Relaxed crystal structures

Hf2TaN3 (C2/c), no spin, relaxed in r2SCAN:
{"group": "C2/c", "cell": {"a": 5.52, "b": 9.505, "c": 5.449, "beta": 108.81}, "sites": [["Hf", "4e", 0, 0.0817, 0.25], ["Hf", "4e", 0, 0.7423, 0.25], ["Ta", "4e", 0, 0.4281, 0.25], ["N", "8f", 0.2587, 0.4125, 0.009], ["N", "4d", 0.25, 0.25, 0.5]]}

Hf2TaC2 (C2/c), relaxed in PBEsol:
{"group": "C2/c", "cell": {"a": 5.505, "b": 9.718, "c": 5.5, "beta": 108.02}, "sites": [["Hf", "4e", 0, 0.0765, 0.25], ["Hf", "4e", 0, 0.753, 0.25], ["Ta", "4e", 0, 0.4371, 0.25], ["C", "8f", 0.2428, 0.4174, 0.0008]]}
